Computed properties of Bi4AsPSe3S (Cm)

This crystal was modelled from Bi2AsS2 (C2/m; itself a constructed crystal) by replacing 75% of the S by Se in an ordered pattern, then replacing 50% of the As by P in an ordered pattern.

How was it computed?
We optimised the atoms and lattice with plane-wave r2SCAN in our DFT code, keeping the symmetry. We then ran G0W0@HSE06 (VASP) on the result. For comparison we relaxed it with PBEsol (our DFT code).

Computing times, on virtual CPUs of a shared AMD EPYC server
Method | k-points | One run
r2SCAN (our DFT code) | 7×7×2 | 2.6 min on 1 CPU
PBEsol (our DFT code) | 7×7×2 | 90 s on 1 CPU
r2SCAN+D4 (VASP) | 7×7×2 | not given
HSE06 (VASP) | 4×4×1 | not given
HISS (our DFT code) | 5×5×2 | 2.7 min on 2 CPUs
G0W0@HSE06 (VASP) | 4×4×1 | not given
evGW@r2SCAN (VASP) | 4×4×1 | not given
One run is the wall time to compute the 10-atom cell from scratch, at fixed geometry with those k-points, plus any analysis of its bands, orbitals and charges, which differs between methods. Semilocal runs correct the energies, forces and stresses of HISS (our DFT code) for a coarse k-mesh, and a single run's time leaves them out.

The G0W0@HSE06 gap is rough, as its basis and k-mesh aren't fully converged. Spin-orbit coupling is left out of the properties listed below, though the crystal holds Bi. The formation energy's elemental references include orthorhombic P and the S8 molecule. A review of the runs doubts the band gap from G0W0@HSE06 (VASP) and evGW@r2SCAN (VASP), as the step to a band edge, which was taken from another method's bands, may not hold here.

What does the calculation predict?
Band gap (eV): r2SCAN gives 0.36, G0W0@HSE06 gives 0.67, PBEsol gives 0.00
Formation energy (eV/atom): r2SCAN gives −0.258, PBEsol gives −0.215
Volume per atom (Å³): r2SCAN gives 27.78, PBEsol gives 25.89
Bulk modulus (GPa): PBEsol gives 39

In r2SCAN the conduction edge is mainly Bi p. evGW@r2SCAN tends to overestimate gaps. The self-consistent evGW@r2SCAN in the program VASP gives a band gap of 0.61 eV.

What is known of its stability?
At 0 K, r2SCAN finds no imaginary vibration at the zone centre. Its r2SCAN energy of mixing from Bi4As2Se3S and Bi4P2Se3S in the Cm structure is +4 meV/atom.

Where are the atoms?
Monoclinic, Cm (No. 8), with a = 11.082 Å, b = 4.112 Å, c = 13.206 Å, β = 112.6°
Se 2a (0.6617, 0, 0.5825), 2a (0.5187, 0, 0.2315), 2a (0.4844, 0, 0.7664)
S 2a (0.3292, 0, 0.4255)
P 2a (0.8922, 0, 0.9884)
As 2a (0.1087, 0, 0.0064)
Bi 2a (0.9097, 0, 0.5983), 2a (0.0887, 0, 0.3979), 2a (0.7188, 0, 0.1570), 2a (0.2879, 0, 0.8460)